Relaxed structures from a DFT study of SiH4 adsorbed on Ir(111) precovered with 3.1 acac per nm²

They can include metastable forms and reference structures, such as a clean host or a free molecule. Learned potentials proposed many of the starting structures, and made any amorphous part.

A slab (C25H39Ir150O10Si), relaxed in rev-vdW-DF2 with the first 100 atoms held:
225
Lattice="13.643 0 0 -6.8215 11.8152 0 0 0 32.5" pbc="T T F"
Ir 1.364 0.788 6
Ir 4.093 0.788 6
Ir 6.822 0.788 6
Ir 9.55 0.788 6
Ir 12.279 0.788 6
Ir 0 3.151 6
Ir 2.729 3.151 6
Ir 5.457 3.151 6
Ir 8.186 3.151 6
Ir 10.914 3.151 6
Ir -1.364 5.514 6
Ir 1.364 5.514 6
Ir 4.093 5.514 6
Ir 6.822 5.514 6
Ir 9.55 5.514 6
Ir -2.729 7.877 6
Ir 0 7.877 6
Ir 2.729 7.877 6
Ir 5.457 7.877 6
Ir 8.186 7.877 6
Ir -4.093 10.24 6
Ir -1.364 10.24 6
Ir 1.364 10.24 6
Ir 4.093 10.24 6
Ir 6.822 10.24 6
Ir 0 0 8.228
Ir 2.729 0 8.228
Ir 5.457 0 8.228
Ir 8.186 0 8.228
Ir 10.914 0 8.228
Ir -1.364 2.363 8.228
Ir 1.364 2.363 8.228
Ir 4.093 2.363 8.228
Ir 6.822 2.363 8.228
Ir 9.55 2.363 8.228
Ir -2.729 4.726 8.228
Ir 0 4.726 8.228
Ir 2.729 4.726 8.228
Ir 5.457 4.726 8.228
Ir 8.186 4.726 8.228
Ir -4.093 7.089 8.228
Ir -1.364 7.089 8.228
Ir 1.364 7.089 8.228
Ir 4.093 7.089 8.228
Ir 6.822 7.089 8.228
Ir -5.457 9.452 8.228
Ir -2.729 9.452 8.228
Ir 0 9.452 8.228
Ir 2.729 9.452 8.228
Ir 5.457 9.452 8.228
Ir 0 1.575 10.456
Ir 2.729 1.575 10.456
Ir 5.457 1.575 10.456
Ir 8.186 1.575 10.456
Ir 10.914 1.575 10.456
Ir -1.364 3.938 10.456
Ir 1.364 3.938 10.456
Ir 4.093 3.938 10.456
Ir 6.822 3.938 10.456
Ir 9.55 3.938 10.456
Ir -2.729 6.301 10.456
Ir 0 6.301 10.456
Ir 2.729 6.301 10.456
Ir 5.457 6.301 10.456
Ir 8.186 6.301 10.456
Ir -4.093 8.664 10.456
Ir -1.364 8.664 10.456
Ir 1.364 8.664 10.456
Ir 4.093 8.664 10.456
Ir 6.822 8.664 10.456
Ir -5.457 11.028 10.456
Ir -2.729 11.028 10.456
Ir 0 11.028 10.456
Ir 2.729 11.028 10.456
Ir 5.457 11.028 10.456
Ir 1.364 0.788 12.684
Ir 4.093 0.788 12.684
Ir 6.822 0.788 12.684
Ir 9.55 0.788 12.684
Ir 12.279 0.788 12.684
Ir 0 3.151 12.684
Ir 2.729 3.151 12.684
Ir 5.457 3.151 12.684
Ir 8.186 3.151 12.684
Ir 10.914 3.151 12.684
Ir -1.364 5.514 12.684
Ir 1.364 5.514 12.684
Ir 4.093 5.514 12.684
Ir 6.822 5.514 12.684
Ir 9.55 5.514 12.684
Ir -2.729 7.877 12.684
Ir 0 7.877 12.684
Ir 2.729 7.877 12.684
Ir 5.457 7.877 12.684
Ir 8.186 7.877 12.684
Ir -4.093 10.24 12.684
Ir -1.364 10.24 12.684
Ir 1.364 10.24 12.684
Ir 4.093 10.24 12.684
Ir 6.822 10.24 12.684
Ir 5.46 0.019 14.897
Ir 8.196 0.01 14.903
Ir 10.903 0.007 14.925
Ir 1.343 2.354 14.883
Ir 4.096 2.372 14.906
Ir 6.817 2.374 14.927
Ir 9.551 2.357 14.908
Ir 12.274 2.355 14.904
Ir -2.72 4.744 14.914
Ir 0.008 4.739 14.894
Ir 2.729 4.727 14.909
Ir 5.454 4.724 14.906
Ir 8.178 4.726 14.893
Ir -4.084 7.103 14.91
Ir -1.362 7.089 14.932
Ir 1.36 7.088 14.896
Ir 4.068 7.088 14.927
Ir 6.819 7.124 14.914
Ir -2.732 9.442 14.905
Ir -0.015 9.445 14.9
Ir 5.431 9.44 14.94
Ir 2.722 9.466 14.922
Ir 8.176 9.464 14.949
Ir -4.113 11.807 14.887
Ir 6.809 11.809 14.9
Ir 2.726 1.575 17.033
Ir 8.177 6.282 17.049
Ir -0.02 11.016 17.041
Ir -2.709 11.056 17.042
Ir 5.462 1.546 17.131
Ir 8.191 1.58 17.135
Ir 10.942 1.602 17.095
Ir -1.327 3.928 17.071
Ir 1.345 3.883 17.055
Ir 4.102 3.914 17.15
Ir 6.858 3.954 17.112
Ir 9.56 3.973 17.057
Ir 2.745 6.217 17.091
Ir -2.697 6.266 17.143
Ir 5.48 6.319 17.052
Ir -4.086 8.649 17.144
Ir 4.055 8.631 17.135
Ir -1.351 8.664 17.101
Ir 1.345 8.68 17.098
Ir 6.812 8.657 17.148
Ir 2.725 11.038 17.115
Ir 5.45 11.023 17.09
Ir -5.388 11.055 17.104
Ir 0.008 1.533 17.233
Ir 0.054 6.295 17.208
O 2.249 6.023 19.061
C 1.03 6.685 19.138
C 1.332 8.212 19.132
C 5.781 11.242 19.136
O -5.506 11.576 19.094
C 0.12 0.468 19.152
O 10.77 1.783 19.232
C 8.374 1.547 19.298
O 5.217 1.6 19.298
C 4.242 3.799 19.306
O 6.628 4.2 19.284
O -3.003 6.311 19.29
C -3.94 8.531 19.292
O 3.736 8.6 19.255
O -1.555 8.897 19.256
O 6.654 8.97 19.265
O 2.431 11.116 19.285
C 5.449 4.625 19.532
C 9.638 2.252 19.573
H 0.518 8.739 19.647
C -2.718 9.315 19.563
H 4.891 11.657 19.633
C 8.404 0.139 19.71
H 7.523 2.082 19.728
H 3.356 4.284 19.733
H -4.808 9.021 19.742
C 4.423 2.433 19.809
C -3.792 7.154 19.788
C 2.623 8.482 19.819
C 6.201 9.996 19.826
H 6.047 6.639 20.043
H 0.877 2.246 20.12
H -0.006 5.081 20.135
H 4.285 6.307 20.191
H -2.063 11.26 20.169
C 0.102 1.483 20.283
H -0.874 1.983 20.33
H 10.462 4.101 20.277
C 5.291 5.893 20.325
C 0.183 6.155 20.281
H -0.778 6.681 20.33
H -3.831 10.977 20.344
H 8.67 3.964 20.435
C -2.834 10.527 20.434
C 9.624 3.428 20.502
H 0.26 10.521 20.626
H 2.799 1.428 20.722
H 8.163 6.238 20.687
C 0.669 11.521 20.824
H 6.671 0.421 20.96
C 3.675 2.016 21.043
C 9.081 6.755 21.016
H 0.719 6.287 21.242
H 0.297 0.98 21.252
C 2.638 8.501 21.324
C 6.18 9.967 21.33
H 5.426 5.637 21.396
H 9.745 3.045 21.535
H -2.676 10.208 21.485
H 3.323 2.878 21.623
H 9.664 6.048 21.621
H 8.787 7.627 21.616
H 4.3 1.361 21.667
H 2.766 7.461 21.671
H 1.69 8.871 21.732
H 6.144 8.934 21.701
H 3.479 9.096 21.7
H 7.114 10.438 21.686
H 5.344 10.557 21.729
H 1.258 11.478 21.759
H 6.492 2.997 21.873
Si 6.986 3.262 23.251
H 7.55 4.64 23.323
H 8.046 2.272 23.598
H 5.86 3.136 24.22

A slab (C25H39Ir150O10Si), relaxed in rev-vdW-DF2 with the first 100 atoms held:
225
Lattice="13.643 0 0 -6.8215 11.8152 0 0 0 32.5" pbc="T T F"
Ir 1.364 0.788 6
Ir 4.093 0.788 6
Ir 6.821 0.788 6
Ir 9.55 0.788 6
Ir 12.279 0.788 6
Ir 0 3.151 6
Ir 2.729 3.151 6
Ir 5.457 3.151 6
Ir 8.186 3.151 6
Ir 10.914 3.151 6
Ir -1.364 5.514 6
Ir 1.364 5.514 6
Ir 4.093 5.514 6
Ir 6.822 5.514 6
Ir 9.55 5.514 6
Ir -2.729 7.877 6
Ir 0 7.877 6
Ir 2.729 7.877 6
Ir 5.457 7.877 6
Ir 8.186 7.877 6
Ir -4.093 10.24 6
Ir -1.364 10.24 6
Ir 1.364 10.24 6
Ir 4.093 10.24 6
Ir 6.822 10.24 6
Ir 0 0 8.228
Ir 2.729 0 8.228
Ir 5.457 0 8.228
Ir 8.186 0 8.228
Ir 10.914 0 8.228
Ir -1.364 2.363 8.228
Ir 1.364 2.363 8.228
Ir 4.093 2.363 8.228
Ir 6.822 2.363 8.228
Ir 9.55 2.363 8.228
Ir -2.729 4.726 8.228
Ir 0 4.726 8.228
Ir 2.729 4.726 8.228
Ir 5.457 4.726 8.228
Ir 8.186 4.726 8.228
Ir -4.093 7.089 8.228
Ir -1.364 7.089 8.228
Ir 1.364 7.089 8.228
Ir 4.093 7.089 8.228
Ir 6.821 7.089 8.228
Ir -5.457 9.452 8.228
Ir -2.729 9.452 8.228
Ir 0 9.452 8.228
Ir 2.729 9.452 8.228
Ir 5.457 9.452 8.228
Ir 0 1.575 10.456
Ir 2.729 1.575 10.456
Ir 5.457 1.575 10.456
Ir 8.186 1.575 10.456
Ir 10.914 1.575 10.456
Ir -1.364 3.938 10.456
Ir 1.364 3.938 10.456
Ir 4.093 3.938 10.456
Ir 6.822 3.938 10.456
Ir 9.55 3.938 10.456
Ir -2.729 6.301 10.456
Ir 0 6.301 10.456
Ir 2.729 6.301 10.456
Ir 5.457 6.301 10.456
Ir 8.186 6.301 10.456
Ir -4.093 8.665 10.456
Ir -1.364 8.665 10.456
Ir 1.364 8.665 10.456
Ir 4.093 8.665 10.456
Ir 6.821 8.665 10.456
Ir -5.457 11.027 10.456
Ir -2.729 11.027 10.456
Ir 0 11.027 10.456
Ir 2.729 11.027 10.456
Ir 5.457 11.027 10.456
Ir 1.364 0.788 12.684
Ir 4.093 0.788 12.684
Ir 6.821 0.788 12.684
Ir 9.55 0.788 12.684
Ir 12.279 0.788 12.684
Ir 0 3.151 12.684
Ir 2.729 3.151 12.684
Ir 5.457 3.151 12.684
Ir 8.186 3.151 12.684
Ir 10.914 3.151 12.684
Ir -1.364 5.514 12.684
Ir 1.364 5.514 12.684
Ir 4.093 5.514 12.684
Ir 6.822 5.514 12.684
Ir 9.55 5.514 12.684
Ir -2.729 7.877 12.684
Ir 0 7.877 12.684
Ir 2.729 7.877 12.684
Ir 5.457 7.877 12.684
Ir 8.186 7.877 12.684
Ir -4.093 10.24 12.684
Ir -1.364 10.24 12.684
Ir 1.364 10.24 12.684
Ir 4.093 10.24 12.684
Ir 6.822 10.24 12.684
Ir 5.452 0.019 14.898
Ir 8.189 0.016 14.881
Ir 10.922 0.018 14.904
Ir 1.341 2.354 14.883
Ir 4.091 2.375 14.898
Ir 6.819 2.377 14.928
Ir 9.555 2.37 14.929
Ir 12.279 2.357 14.914
Ir -2.725 4.741 14.941
Ir 0.001 4.737 14.901
Ir 2.727 4.728 14.905
Ir 5.454 4.724 14.899
Ir 8.204 4.717 14.933
Ir -4.082 7.095 14.906
Ir -1.356 7.084 14.944
Ir 1.358 7.092 14.914
Ir 4.069 7.093 14.923
Ir 6.822 7.114 14.915
Ir -2.732 9.442 14.9
Ir -0.005 9.436 14.907
Ir 2.722 9.45 14.885
Ir 5.432 9.439 14.936
Ir 8.171 9.46 14.931
Ir -4.11 11.807 14.882
Ir 6.81 11.813 14.9
Ir 2.718 1.573 17.032
Ir 5.472 6.318 17.05
Ir 8.174 6.301 17.05
Ir -0.006 11.033 17.032
Ir 2.725 11.055 17.018
Ir 5.437 1.55 17.129
Ir 8.168 1.545 17.105
Ir 10.926 1.578 17.105
Ir -1.308 3.949 17.075
Ir 1.34 3.881 17.057
Ir 4.088 3.915 17.141
Ir 6.83 3.964 17.092
Ir 2.745 6.229 17.08
Ir 4.058 8.637 17.125
Ir -4.097 8.658 17.114
Ir -1.351 8.675 17.097
Ir 6.809 8.652 17.144
Ir -5.398 11.047 17.071
Ir -2.716 11.045 17.052
Ir 5.428 11.023 17.093
Ir 9.543 3.942 17.249
Ir -2.707 6.295 17.151
Ir 0.067 6.283 17.247
Ir 1.347 8.743 17.177
Ir 0.021 1.514 17.271
O 2.365 6.098 19.053
C 5.762 11.202 19.149
O -5.498 11.422 19.058
C 0.167 0.352 19.181
O 8.011 1.579 19.21
O 10.864 1.798 19.212
O 6.598 4.323 19.216
C 1.123 6.664 19.206
C 1.185 8.154 19.23
O 3.618 8.644 19.175
C -3.937 8.741 19.242
O -1.551 9.007 19.2
O 5.212 1.627 19.272
C 4.237 3.837 19.269
O -3.049 6.502 19.302
O 6.602 8.924 19.259
C 2.349 9.001 19.344
C 10.633 3.057 19.447
C 9.276 3.608 19.359
C 5.405 4.731 19.476
C -2.69 9.506 19.499
H 3.341 4.284 19.721
H 0.298 8.608 19.67
H -4.793 9.268 19.676
H 2.807 11.109 19.685
H 4.921 11.693 19.653
C 4.534 2.51 19.843
H -0.972 3.597 19.82
C -3.806 7.381 19.785
C 6.067 9.914 19.816
C 8.335 2.593 19.863
H 9.182 4.564 19.881
H 1.112 10.662 20.032
H 6.032 6.696 20.078
C 2.153 10.313 20.078
H 0.949 2.082 20.225
C -1.971 3.803 20.222
H -2.166 4.876 20.231
H 4.258 6.432 20.153
C 5.242 5.969 20.309
H -3.628 11.26 20.303
H -1.821 11.27 20.337
C 0.263 1.241 20.41
H 0.418 4.989 20.358
C 0.409 6.084 20.41
H -0.625 6.447 20.475
C -2.722 10.657 20.457
H -0.72 1.629 20.691
H 8.012 6.952 20.776
C 9.078 7.055 21.041
H 2.423 10.139 21.138
H 2.967 2.059 21.211
C 4.054 2.246 21.243
H 0.662 0.643 21.253
C 7.952 2.639 21.314
H 11.637 3.421 21.263
H 0.952 6.395 21.324
C 5.827 9.798 21.295
H 5.324 5.674 21.377
H 7.163 1.907 21.523
H 9.432 6.117 21.488
H -2.749 10.247 21.488
H 7.626 3.651 21.593
H 5.823 8.747 21.612
H 4.879 10.279 21.568
H 4.549 1.369 21.677
H -4.493 7.878 21.769
H 6.633 10.334 21.826
H 8.839 2.391 21.925
H 4.208 3.131 21.878
H 11.29 1.253 22.91
H 9.391 0.322 24.108
Si 10.841 0.653 24.2
H 4.798 11.226 24.465
H 11.06 1.627 25.305

A slab (C25H35Ir150O10), relaxed in rev-vdW-DF2 with the first 100 atoms held:
220
Lattice="13.643 0 0 -6.8215 11.8152 0 0 0 32.5" pbc="T T F"
Ir 1.364 0.788 6
Ir 4.093 0.788 6
Ir 6.821 0.788 6
Ir 9.55 0.788 6
Ir 12.279 0.788 6
Ir 0 3.151 6
Ir 2.729 3.151 6
Ir 5.457 3.151 6
Ir 8.186 3.151 6
Ir 10.914 3.151 6
Ir -1.364 5.514 6
Ir 1.364 5.514 6
Ir 4.093 5.514 6
Ir 6.822 5.514 6
Ir 9.55 5.514 6
Ir -2.729 7.877 6
Ir 0 7.877 6
Ir 2.729 7.877 6
Ir 5.457 7.877 6
Ir 8.186 7.877 6
Ir -4.093 10.24 6
Ir -1.364 10.24 6
Ir 1.364 10.24 6
Ir 4.093 10.24 6
Ir 6.822 10.24 6
Ir 0 0 8.228
Ir 2.729 0 8.228
Ir 5.457 0 8.228
Ir 8.186 0 8.228
Ir 10.914 0 8.228
Ir -1.364 2.363 8.228
Ir 1.364 2.363 8.228
Ir 4.093 2.363 8.228
Ir 6.822 2.363 8.228
Ir 9.55 2.363 8.228
Ir -2.729 4.726 8.228
Ir 0 4.726 8.228
Ir 2.729 4.726 8.228
Ir 5.457 4.726 8.228
Ir 8.186 4.726 8.228
Ir -4.093 7.089 8.228
Ir -1.364 7.089 8.228
Ir 1.364 7.089 8.228
Ir 4.093 7.089 8.228
Ir 6.821 7.089 8.228
Ir -5.457 9.452 8.228
Ir -2.729 9.452 8.228
Ir 0 9.452 8.228
Ir 2.729 9.452 8.228
Ir 5.457 9.452 8.228
Ir 0 1.575 10.456
Ir 2.729 1.575 10.456
Ir 5.457 1.575 10.456
Ir 8.186 1.575 10.456
Ir 10.914 1.575 10.456
Ir -1.364 3.938 10.456
Ir 1.364 3.938 10.456
Ir 4.093 3.938 10.456
Ir 6.822 3.938 10.456
Ir 9.55 3.938 10.456
Ir -2.729 6.301 10.456
Ir 0 6.301 10.456
Ir 2.729 6.301 10.456
Ir 5.457 6.301 10.456
Ir 8.186 6.301 10.456
Ir -4.093 8.665 10.456
Ir -1.364 8.665 10.456
Ir 1.364 8.665 10.456
Ir 4.093 8.665 10.456
Ir 6.821 8.665 10.456
Ir -5.457 11.027 10.456
Ir -2.729 11.027 10.456
Ir 0 11.027 10.456
Ir 2.729 11.027 10.456
Ir 5.457 11.027 10.456
Ir 1.364 0.788 12.684
Ir 4.093 0.788 12.684
Ir 6.821 0.788 12.684
Ir 9.55 0.788 12.684
Ir 12.279 0.788 12.684
Ir 0 3.151 12.684
Ir 2.729 3.151 12.684
Ir 5.457 3.151 12.684
Ir 8.186 3.151 12.684
Ir 10.914 3.151 12.684
Ir -1.364 5.514 12.684
Ir 1.364 5.514 12.684
Ir 4.093 5.514 12.684
Ir 6.822 5.514 12.684
Ir 9.55 5.514 12.684
Ir -2.729 7.877 12.684
Ir 0 7.877 12.684
Ir 2.729 7.877 12.684
Ir 5.457 7.877 12.684
Ir 8.186 7.877 12.684
Ir -4.093 10.24 12.684
Ir -1.364 10.24 12.684
Ir 1.364 10.24 12.684
Ir 4.093 10.24 12.684
Ir 6.822 10.24 12.684
Ir 5.46 0.019 14.897
Ir 8.196 0.01 14.902
Ir 10.903 0.007 14.925
Ir 1.343 2.354 14.883
Ir 4.096 2.372 14.905
Ir 6.816 2.374 14.927
Ir 9.551 2.357 14.907
Ir 12.274 2.354 14.904
Ir -2.719 4.744 14.914
Ir 0.008 4.739 14.893
Ir 2.729 4.727 14.909
Ir 5.454 4.724 14.905
Ir 8.177 4.726 14.892
Ir -4.084 7.103 14.91
Ir -1.362 7.089 14.932
Ir 1.36 7.088 14.896
Ir 4.068 7.088 14.926
Ir 6.818 7.124 14.914
Ir -2.732 9.442 14.904
Ir -0.015 9.445 14.899
Ir 5.431 9.44 14.94
Ir 2.722 9.466 14.922
Ir 8.175 9.463 14.948
Ir -4.113 11.807 14.886
Ir 6.809 11.809 14.9
Ir 2.726 1.574 17.033
Ir 8.177 6.283 17.049
Ir -0.02 11.016 17.04
Ir -2.709 11.055 17.042
Ir 5.46 1.546 17.131
Ir 8.191 1.58 17.135
Ir 10.941 1.603 17.097
Ir -1.328 3.927 17.071
Ir 1.345 3.883 17.054
Ir 4.102 3.914 17.149
Ir 6.858 3.954 17.112
Ir 9.56 3.973 17.055
Ir 2.745 6.216 17.09
Ir -2.697 6.266 17.143
Ir 5.48 6.318 17.053
Ir -4.085 8.648 17.145
Ir 4.055 8.63 17.135
Ir -1.35 8.664 17.101
Ir 1.345 8.68 17.099
Ir 6.811 8.657 17.148
Ir 2.725 11.038 17.114
Ir 5.45 11.024 17.09
Ir -5.388 11.054 17.101
Ir 0.009 1.533 17.233
Ir 0.053 6.295 17.208
O 2.249 6.021 19.061
C 1.03 6.684 19.137
C 1.332 8.211 19.131
C 5.782 11.246 19.136
O -5.504 11.571 19.09
C 0.125 0.468 19.15
O 10.765 1.801 19.239
C 8.37 1.544 19.296
O 5.215 1.597 19.293
C 4.242 3.797 19.298
O 6.627 4.197 19.283
O -3.002 6.309 19.292
C -3.937 8.533 19.288
O 3.737 8.598 19.255
O -1.555 8.911 19.256
O 6.654 8.973 19.265
O 2.436 11.117 19.284
C 5.449 4.626 19.529
C 9.629 2.254 19.584
H 0.519 8.737 19.648
C -2.72 9.327 19.559
H 4.894 11.664 19.635
C 8.405 0.136 19.71
H 7.516 2.074 19.727
H 3.357 4.279 19.731
H -4.807 9.017 19.741
C 4.443 2.439 19.819
C -3.771 7.162 19.8
C 2.624 8.479 19.819
C 6.202 9.999 19.826
H 6.047 6.637 20.045
H 0.908 2.231 20.121
H -0.009 5.08 20.134
H 4.287 6.302 20.207
H -2.061 11.266 20.182
C 0.118 1.483 20.283
H -0.848 1.999 20.327
C 5.295 5.889 20.331
C 0.184 6.154 20.281
H -0.776 6.683 20.331
H -3.834 10.996 20.323
H 8.659 3.981 20.41
H 10.462 4.069 20.357
C -2.842 10.539 20.43
C 9.595 3.419 20.527
H 0.224 10.535 20.592
H 2.856 1.475 20.842
H 8.151 6.397 20.772
C 0.674 11.51 20.823
H 6.705 0.431 21.006
C 3.759 2.054 21.1
C 9.14 6.794 21.061
H 0.72 6.284 21.242
H 0.302 0.976 21.252
C 2.639 8.495 21.324
C 6.18 9.97 21.33
H 5.44 5.625 21.399
H -2.708 10.216 21.483
H 9.633 3.026 21.562
H 9.677 6.009 21.606
H 4.408 1.401 21.701
H 3.451 2.932 21.68
H 2.772 7.454 21.668
H 8.976 7.671 21.702
H 1.689 8.859 21.732
H 6.15 8.937 21.702
H 3.478 9.092 21.701
H 7.11 10.447 21.687
H 5.339 10.554 21.728
H 1.278 11.401 21.742
